Relaxed structures from a DFT study of HexSH adsorbed on amorphous SiO2 with 4.1 Si-CH3 per nm²

They can include metastable forms and reference structures, such as a clean host or a free molecule. Learned potentials proposed many of the starting structures, and made any amorphous part.

A slab (C12H38O54SSi29), relaxed in r2SCAN+rVV10 with the first 34 atoms held:
134
Lattice="12.0481 0 0 -0.1842 12.0409 0 0 0 35" pbc="T T F"
H 6.495 8.504 5
H 1.397 2.37 5.221
H 5.891 4.253 5.189
H 11.44 11.547 5.236
O 0.269 11.591 5.618
O 0.771 2.226 5.933
O 8.161 3.645 6.092
H 10.633 4.226 6.212
Si 6.606 3.958 6.436
Si 6.571 8.685 6.449
Si 0.771 0.764 6.654
O 7.192 10.182 6.744
H 2.94 4.14 6.884
Si 9.444 3.98 7.027
O 5.941 2.668 7.147
O 7.549 7.546 7.092
O 5.076 8.57 7.086
O 2.237 0.405 7.21
O 6.488 5.182 7.481
O 9.145 0.083 7.704
O 11.695 0.874 7.784
O 9.067 5.368 7.81
O 3.884 10.753 7.875
O 9.703 2.679 7.951
Si 7.654 6.183 7.968
Si 7.948 10.878 8
Si 3.326 0.06 8.346
Si 10.2 1.178 8.301
Si 4.285 9.267 8.312
O 8.806 9.659 8.647
O 2.967 8.441 8.835
O 6.863 11.426 9.101
O 5.329 9.28 9.562
O 2.308 11.819 9.685
Si 2.994 4.307 8.335
O 2.981 5.901 8.486
O 4.469 1.166 8.66
Si 5.356 2.521 8.668
O 4.365 3.747 8.984
O 1.776 3.628 9.169
O 7.324 6.462 9.523
Si 2.841 7.033 9.6
O 6.508 2.631 9.824
O 10.335 1.086 9.901
Si 9.23 9.486 10.202
O 1.414 6.815 10.348
O 10.712 10.043 10.431
O 11.709 3.274 10.586
O 4.141 7.031 10.587
Si 1.28 3.344 10.687
O 9.042 7.976 10.715
Si 7.109 11.455 10.711
O 9.019 3.139 10.826
Si 10.443 2.331 10.935
Si 4.981 8.398 10.916
Si 7.57 2.41 11.033
Si 7.703 7.089 10.959
Si 2.034 0.325 11.13
O 7.918 0.843 11.061
O 8.215 10.363 11.092
O 1.979 1.96 11.215
O 0.35 11.858 11.359
O 6.422 7.957 11.515
O 1.662 4.598 11.681
Si 11.475 10.602 11.741
Si 1.176 6.161 11.824
O 5.895 11.213 11.75
O 3.972 9.251 11.85
O 8.06 5.975 12.05
O 0.36 9.357 12.172
O 2.819 11.68 12.239
O 10.748 1.76 12.402
O 11.742 6.184 12.497
O 7.063 2.719 12.553
O 1.963 7.222 12.792
Si 3.392 10.319 12.929
O 10.434 11.178 12.861
H 10.443 4.326 13.147
H 8.964 3.45 13.268
Si 1.174 8.563 13.329
Si 6.013 11.177 13.411
Si 10.334 0.636 13.495
H 2.986 2.8 13.641
Si 8.584 5.835 13.597
C 9.521 4.249 13.724
H 3.797 5.149 13.74
H 7.101 9.052 13.734
H 8.327 10.309 13.711
O 8.768 0.934 13.819
O 6.223 0.661 13.939
Si 7.373 1.789 13.898
O 2.268 9.612 13.861
O 4.582 10.644 13.945
Si 11.299 6.688 14.029
O 9.705 6.994 13.954
C 7.325 10.07 14.055
H 6.342 5.323 14.398
O 0.047 8.079 14.375
H 4.519 2.937 14.453
H 2.218 4.943 14.458
C 3.457 3.181 14.554
C 3.274 4.698 14.591
H 6.699 7.038 14.596
H 2.532 0.589 14.734
H 9.78 3.972 14.743
C 7.115 6.034 14.695
H 4.077 7.4 14.707
H 0.352 0.716 14.798
C 11.336 0.816 15.021
H -0.056 4.497 15.023
H 7.305 10.093 15.148
C 11.808 5.513 15.37
H 4.101 0.693 15.477
H 11.176 1.79 15.489
C 7.238 2.693 15.497
C 3.046 0.93 15.64
H 6.249 3.139 15.608
H 11.078 0.043 15.748
H 7.981 3.462 15.672
C 2.89 2.439 15.76
H 0.675 5.9 15.822
H 7.346 5.877 15.75
H 1.83 2.698 15.889
C 3.762 5.344 15.879
S 3.552 7.153 15.918
H 4.807 5.096 16.076
H 11.047 5.47 16.154
H 7.339 1.936 16.279
H 3.394 2.768 16.677
H 3.181 4.995 16.735
H 2.444 11.131 16.713
C 2.527 0.168 16.851
H 1.472 0.386 17.035
H 3.081 0.445 17.752

A slab (C12H38O54SSi29), relaxed in r2SCAN+rVV10 with the first 34 atoms held:
134
Lattice="12.0481 0 0 -0.1842 12.0409 0 0 0 35" pbc="T T F"
H 6.495 8.504 5
H 1.397 2.37 5.221
H 5.891 4.253 5.189
H 11.44 11.547 5.236
O 0.269 11.591 5.618
O 0.771 2.226 5.933
O 8.161 3.645 6.092
H 10.633 4.226 6.212
Si 6.606 3.958 6.436
Si 6.571 8.685 6.449
Si 0.771 0.764 6.654
O 7.192 10.182 6.744
H 2.94 4.14 6.884
Si 9.444 3.98 7.027
O 5.941 2.668 7.147
O 7.549 7.546 7.092
O 5.076 8.57 7.086
O 2.237 0.405 7.21
O 6.488 5.182 7.481
O 9.145 0.083 7.704
O 11.695 0.874 7.784
O 9.067 5.368 7.81
O 3.884 10.753 7.875
O 9.703 2.679 7.951
Si 7.654 6.183 7.968
Si 7.948 10.878 8
Si 3.326 0.06 8.346
Si 10.2 1.178 8.301
Si 4.285 9.267 8.312
O 8.806 9.659 8.647
O 2.967 8.441 8.835
O 6.863 11.426 9.101
O 5.329 9.28 9.562
O 2.308 11.819 9.685
Si 2.995 4.304 8.335
O 2.989 5.899 8.477
O 4.469 1.164 8.658
Si 5.355 2.518 8.665
O 4.365 3.743 8.985
O 1.776 3.631 9.17
O 7.335 6.451 9.529
Si 2.849 7.029 9.592
O 6.514 2.618 9.812
O 10.336 1.088 9.901
Si 9.223 9.486 10.204
O 1.421 6.821 10.335
O 10.7 10.053 10.444
O 11.711 3.27 10.59
O 4.148 7.027 10.579
Si 1.282 3.341 10.69
O 9.048 7.973 10.714
Si 7.106 11.457 10.71
O 9.015 3.143 10.821
Si 10.44 2.334 10.935
Si 4.985 8.392 10.913
Si 7.572 2.403 11.022
Si 7.712 7.084 10.964
Si 2.026 0.322 11.131
O 7.933 0.837 11.061
O 8.195 10.349 11.093
O 1.981 1.954 11.207
O 0.34 11.857 11.364
O 6.428 7.953 11.51
O 1.659 4.599 11.677
O 5.882 11.238 11.744
Si 1.175 6.158 11.803
Si 11.453 10.614 11.757
O 3.982 9.245 11.853
O 8.077 5.995 12.078
O 0.324 9.363 12.209
O 2.802 11.662 12.239
O 10.724 1.773 12.41
O 11.723 6.208 12.436
O 7.043 2.71 12.532
O 1.956 7.208 12.793
Si 3.383 10.305 12.925
O 10.405 11.199 12.866
H 10.392 4.311 13.174
H 8.914 3.444 13.296
Si 1.164 8.55 13.329
Si 5.999 11.186 13.403
Si 10.312 0.657 13.51
Si 8.575 5.843 13.633
H 7.119 9.068 13.606
H 8.316 10.345 13.718
C 9.474 4.237 13.758
O 8.75 0.97 13.858
Si 7.342 1.812 13.895
O 2.271 9.584 13.864
O 4.562 10.669 13.943
O 6.211 0.661 13.954
Si 11.34 6.636 14.002
O 9.747 6.943 14.019
C 7.31 10.061 14.014
O 0.074 8.028 14.399
H 3.864 1.462 14.453
H 6.289 5.468 14.451
S 2.95 2.441 14.582
H 6.765 7.157 14.606
C 7.113 6.129 14.725
H 0.348 0.755 14.772
H 9.739 3.955 14.775
H -0.032 4.364 14.801
C 11.335 0.821 15.024
H 7.261 10.001 15.103
C -0.048 5.379 15.196
C 7.098 2.779 15.439
H 6.077 3.171 15.435
H 0.98 5.666 15.43
H 11.168 1.783 15.512
H 7.779 3.604 15.605
H 11.102 0.028 15.739
H 7.345 5.979 15.781
H 2.896 11.772 15.954
H 11.44 5.378 16.134
H 7.182 2.087 16.281
C 3.002 2.589 16.401
H 5.057 10.354 16.43
H 5.187 0.81 16.531
H 2.402 3.479 16.603
H 4.025 2.819 16.705
H 7.196 11.63 16.844
H 1.398 1.258 16.913
C 3.208 0.09 16.98
C 2.449 1.399 17.176
C 4.696 0.198 17.295
C 5.222 10.894 17.367
C 6.714 11.045 17.633
H 2.57 11.369 17.623
H 7.22 10.078 17.682
H 4.832 0.728 18.249
H 2.477 1.668 18.24
H 4.766 10.285 18.156
H 6.893 11.562 18.579

A slab (C12H38O54SSi29), relaxed in r2SCAN+rVV10 with the first 34 atoms held:
134
Lattice="12.0481 0 0 -0.1842 12.0409 0 0 0 35" pbc="T T F"
H 6.495 8.504 5
H 1.397 2.37 5.221
H 5.891 4.253 5.189
H 11.44 11.547 5.236
O 0.269 11.591 5.618
O 0.771 2.226 5.933
O 8.161 3.645 6.092
H 10.633 4.226 6.212
Si 6.606 3.958 6.436
Si 6.571 8.685 6.449
Si 0.771 0.764 6.654
O 7.192 10.182 6.744
H 2.94 4.14 6.884
Si 9.444 3.98 7.027
O 5.941 2.668 7.147
O 7.549 7.546 7.092
O 5.076 8.57 7.086
O 2.237 0.405 7.21
O 6.488 5.182 7.481
O 9.145 0.083 7.704
O 11.695 0.874 7.784
O 9.067 5.368 7.81
O 3.884 10.753 7.875
O 9.703 2.679 7.951
Si 7.654 6.183 7.968
Si 7.948 10.878 8
Si 3.326 0.06 8.346
Si 10.2 1.178 8.301
Si 4.285 9.267 8.312
O 8.806 9.659 8.647
O 2.967 8.441 8.835
O 6.863 11.426 9.101
O 5.329 9.28 9.562
O 2.308 11.819 9.685
Si 2.995 4.305 8.334
O 2.981 5.898 8.488
O 4.468 1.165 8.658
Si 5.356 2.518 8.667
O 4.365 3.745 8.986
O 1.775 3.623 9.159
O 7.332 6.447 9.532
Si 2.843 7.034 9.598
O 6.505 2.619 9.824
O 10.329 1.076 9.9
Si 9.223 9.477 10.204
O 1.413 6.832 10.341
O 10.705 10.031 10.44
O 11.694 3.265 10.556
O 4.14 7.035 10.585
Si 1.261 3.341 10.671
O 9.037 7.966 10.717
Si 7.109 11.45 10.71
O 9.014 3.139 10.809
Si 10.433 2.327 10.926
Si 4.976 8.404 10.916
Si 7.574 2.399 11.026
Si 7.694 7.085 10.972
Si 2.022 0.325 11.127
O 7.93 0.833 11.06
O 8.206 10.351 11.093
O 1.963 1.961 11.208
O 0.336 11.857 11.345
O 6.416 7.966 11.513
O 1.613 4.602 11.662
Si 11.465 10.603 11.743
O 5.887 11.22 11.742
Si 1.16 6.169 11.807
O 3.967 9.261 11.846
O 8.031 6.007 12.107
H 3.99 4.024 12.238
O 0.356 9.364 12.186
O 2.791 11.679 12.25
O 10.737 1.772 12.4
O 7.085 2.705 12.546
O 11.719 6.226 12.455
O 1.96 7.205 12.798
H 4.358 5.618 12.892
Si 3.385 10.321 12.929
O 10.427 11.188 12.861
H 10.394 4.349 13.143
C 4.367 4.55 13.117
H 5.404 4.238 13.242
H 8.908 3.491 13.279
Si 1.177 8.558 13.326
Si 6.008 11.182 13.402
Si 10.341 0.648 13.5
C 9.486 4.272 13.742
Si 8.575 5.876 13.651
H 7.104 9.056 13.692
H 8.319 10.323 13.711
H 2.93 2.247 13.755
O 6.241 0.661 13.933
O 8.782 0.949 13.856
Si 7.383 1.797 13.906
O 2.278 9.594 13.868
O 4.569 10.675 13.942
Si 11.321 6.679 14.013
O 9.734 7.005 13.985
C 7.316 10.068 14.04
H 2.532 4.645 14.245
C 3.537 4.222 14.349
O 0.075 8.063 14.393
H 4.426 2.288 14.641
C 3.424 2.725 14.609
H 0.385 0.746 14.75
H 9.765 3.972 14.749
H 6.348 5.499 14.665
H 6.834 7.188 14.748
C 7.193 6.161 14.84
H -0.038 4.434 14.86
C 11.374 0.828 15.004
H 7.285 10.071 15.132
H 3.973 4.711 15.231
C 11.906 5.441 15.262
H 2.453 0.294 15.403
H 11.215 1.795 15.483
C 7.178 2.738 15.472
H 6.236 3.291 15.459
H 0.835 5.76 15.631
H 11.148 0.046 15.731
H 7.974 3.435 15.713
H 1.62 2.678 15.778
H 4.864 0.593 15.927
C 2.67 2.383 15.889
H 7.536 6.025 15.869
H 11.234 5.396 16.122
C 2.74 0.906 16.268
H 7.109 2.003 16.279
C 4.12 0.43 16.705
H 3.055 2.985 16.721
H 3.915 11.397 16.9
H 2.02 0.69 17.063
H 4.939 2.394 17.823
S 4.732 1.144 18.268

A slab (C12H38O54SSi29), relaxed in r2SCAN+rVV10 with the first 34 atoms held:
134
Lattice="12.0481 0 0 -0.1842 12.0409 0 0 0 35" pbc="T T F"
H 6.495 8.504 5
H 1.397 2.37 5.221
H 5.891 4.253 5.189
H 11.44 11.547 5.236
O 0.269 11.591 5.618
O 0.771 2.226 5.933
O 8.161 3.645 6.092
H 10.633 4.226 6.212
Si 6.606 3.958 6.436
Si 6.571 8.685 6.449
Si 0.771 0.764 6.654
O 7.192 10.182 6.744
H 2.94 4.14 6.884
Si 9.444 3.98 7.027
O 5.941 2.668 7.147
O 7.549 7.546 7.092
O 5.076 8.57 7.086
O 2.237 0.405 7.21
O 6.488 5.182 7.481
O 9.145 0.083 7.704
O 11.695 0.874 7.784
O 9.067 5.368 7.81
O 3.884 10.753 7.875
O 9.703 2.679 7.951
Si 7.654 6.183 7.968
Si 7.948 10.878 8
Si 3.326 0.06 8.346
Si 10.2 1.178 8.301
Si 4.285 9.267 8.312
O 8.806 9.659 8.647
O 2.967 8.441 8.835
O 6.863 11.426 9.101
O 5.329 9.28 9.562
O 2.308 11.819 9.685
Si 2.998 4.306 8.335
O 2.983 5.899 8.484
O 4.467 1.167 8.66
Si 5.357 2.519 8.666
O 4.369 3.747 8.986
O 1.783 3.621 9.168
O 7.33 6.457 9.526
Si 2.845 7.032 9.599
O 6.516 2.624 9.811
O 10.339 1.09 9.902
Si 9.226 9.487 10.204
O 1.421 6.809 10.35
O 10.703 10.056 10.443
O 11.717 3.275 10.588
O 4.147 7.028 10.582
Si 1.288 3.34 10.687
O 9.048 7.975 10.713
Si 7.106 11.456 10.71
O 9.021 3.141 10.824
Si 10.446 2.336 10.936
Si 4.985 8.396 10.916
Si 7.573 2.409 11.024
Si 7.709 7.089 10.961
Si 2.031 0.32 11.13
O 7.925 0.841 11.063
O 8.204 10.356 11.093
O 1.986 1.957 11.223
O 0.342 11.866 11.364
O 6.428 7.96 11.511
O 1.678 4.594 11.68
O 5.886 11.22 11.742
Si 1.188 6.157 11.829
Si 11.458 10.619 11.754
O 3.981 9.244 11.858
O 8.062 5.988 12.066
O 0.335 9.371 12.198
O 2.809 11.657 12.23
O 10.748 1.779 12.411
O 7.044 2.729 12.53
O 11.75 6.177 12.489
O 1.967 7.229 12.791
Si 3.392 10.308 12.932
O 10.416 11.206 12.869
H 10.404 4.323 13.194
H 8.907 3.478 13.273
Si 1.169 8.563 13.329
Si 6.006 11.188 13.403
Si 10.319 0.665 13.509
H 3.866 4.423 13.556
Si 8.57 5.862 13.622
H 7.12 9.071 13.703
H 8.324 10.347 13.713
O 8.76 0.987 13.842
C 9.471 4.256 13.755
O 6.224 0.67 13.922
Si 7.348 1.823 13.894
H 1.733 3.096 13.888
O 2.269 9.602 13.868
O 4.572 10.67 13.948
H 3.928 1.735 14.025
Si 11.316 6.668 14.027
O 9.726 6.991 13.967
C 7.323 10.087 14.043
O 0.069 8.056 14.392
H 2.464 0.895 14.47
H 6.324 5.407 14.507
H 6.704 7.126 14.575
C 7.116 6.126 14.726
H 0.33 0.667 14.839
C 3.142 1.698 14.783
C 2.372 3.01 14.768
H 9.704 3.962 14.775
S 3.435 4.494 14.828
C 11.318 0.83 15.041
H 11.852 4.433 15.001
H 7.293 10.093 15.136
C 11.86 5.47 15.327
H 6.11 3.211 15.444
H 11.205 1.823 15.483
C 7.108 2.764 15.451
H 1.729 3.101 15.647
H 0.835 5.726 15.608
H 7.832 3.542 15.663
H 11.009 0.092 15.784
H 7.376 6.031 15.782
H 4.511 0.593 16.012
C 3.725 1.341 16.146
H 11.233 5.557 16.218
H 7.132 2.037 16.267
H 4.207 2.227 16.578
H 2.063 11.922 16.693
C 2.682 0.796 17.116
H 1.851 1.505 17.222
H 3.893 11.824 18.394
C 3.247 0.49 18.497
H 3.675 1.405 18.921
H 1.599 11.033 19.053
C 2.018 11.962 19.447
H 1.376 0.622 19.585
H 2.439 11.747 20.43

A slab (C12H38O54SSi29), relaxed in r2SCAN+rVV10 with the first 34 atoms held:
134
Lattice="12.0481 0 0 -0.1842 12.0409 0 0 0 35" pbc="T T F"
H 6.495 8.504 5
H 1.397 2.37 5.221
H 5.891 4.253 5.189
H 11.44 11.547 5.236
O 0.269 11.591 5.618
O 0.771 2.226 5.933
O 8.161 3.645 6.092
H 10.633 4.226 6.212
Si 6.606 3.958 6.436
Si 6.571 8.685 6.449
Si 0.771 0.764 6.654
O 7.192 10.182 6.744
H 2.94 4.14 6.884
Si 9.444 3.98 7.027
O 5.941 2.668 7.147
O 7.549 7.546 7.092
O 5.076 8.57 7.086
O 2.237 0.405 7.21
O 6.488 5.182 7.481
O 9.145 0.083 7.704
O 11.695 0.874 7.784
O 9.067 5.368 7.81
O 3.884 10.753 7.875
O 9.703 2.679 7.951
Si 7.654 6.183 7.968
Si 7.948 10.878 8
Si 3.326 0.06 8.346
Si 10.2 1.178 8.301
Si 4.285 9.267 8.312
O 8.806 9.659 8.647
O 2.967 8.441 8.835
O 6.863 11.426 9.101
O 5.329 9.28 9.562
O 2.308 11.819 9.685
Si 2.998 4.306 8.335
O 2.996 5.9 8.478
O 4.47 1.164 8.659
Si 5.357 2.517 8.667
O 4.365 3.742 8.986
O 1.777 3.635 9.17
O 7.331 6.455 9.527
Si 2.853 7.03 9.593
O 6.513 2.623 9.817
O 10.333 1.084 9.901
Si 9.222 9.483 10.203
O 1.423 6.814 10.334
O 10.703 10.046 10.433
O 11.709 3.269 10.585
O 4.147 7.032 10.585
Si 1.28 3.341 10.686
O 9.044 7.973 10.717
Si 7.104 11.452 10.712
O 9.019 3.138 10.822
Si 10.441 2.329 10.934
Si 4.983 8.399 10.918
Si 7.572 2.406 11.028
Si 7.705 7.086 10.964
Si 2.022 0.325 11.126
O 7.921 0.838 11.066
O 8.205 10.355 11.094
O 1.978 1.958 11.211
O 0.332 11.869 11.343
O 6.426 7.961 11.513
O 1.656 4.595 11.683
Si 11.463 10.613 11.737
O 5.886 11.215 11.749
Si 1.173 6.156 11.801
O 3.97 9.254 11.849
O 8.063 5.986 12.07
O 0.36 9.37 12.163
O 2.784 11.667 12.245
O 10.737 1.764 12.406
O 11.721 6.207 12.431
O 7.061 2.721 12.542
O 1.956 7.203 12.792
Si 3.382 10.315 12.926
O 10.426 11.184 12.864
H 10.41 4.315 13.166
H 8.933 3.444 13.29
Si 1.169 8.556 13.302
Si 5.996 11.187 13.412
Si 10.326 0.643 13.504
Si 8.569 5.837 13.623
C 9.49 4.241 13.747
H 8.302 10.307 13.716
O 8.766 0.957 13.848
H 7.067 9.056 13.753
O 6.217 0.67 13.931
Si 7.359 1.802 13.896
O 2.264 9.59 13.864
O 4.553 10.682 13.946
Si 11.319 6.658 13.986
O 9.727 6.961 13.99
C 7.299 10.075 14.064
O 0.053 8.058 14.356
H 6.318 5.385 14.479
H 6.714 7.091 14.615
C 7.118 6.084 14.731
H 0.365 0.694 14.779
H 9.75 3.965 14.767
H 11.965 4.407 14.869
C 11.354 0.811 15.018
C 11.957 5.435 15.225
H 7.281 10.105 15.157
H 11.215 1.786 15.488
C 7.146 2.733 15.467
H 6.128 3.127 15.51
H 0.937 5.713 15.471
H 7.837 3.548 15.648
H 11.091 0.041 15.746
H 7.374 5.954 15.785
H 3.621 9.26 15.953
H 10.602 9.35 16.055
H 11.382 5.477 16.153
H 7.246 2.007 16.277
H 2.628 6.953 16.348
S 4.553 8.38 16.348
H 0.842 8.296 16.691
H 4.03 6.225 17.108
C 3.43 7.136 17.065
C 10.445 9.499 17.126
H 9.779 10.355 17.256
H 9.92 8.618 17.506
H 0.234 10.582 17.453
C 0.649 8.497 17.749
C 11.768 9.701 17.855
H 0.133 7.609 18.139
H 2.489 9.562 18.112
C 2.888 7.474 18.45
C 1.961 8.685 18.503
H 2.349 6.593 18.822
H 11.579 9.917 18.913
H 3.736 7.633 19.121
H 1.739 8.908 19.552
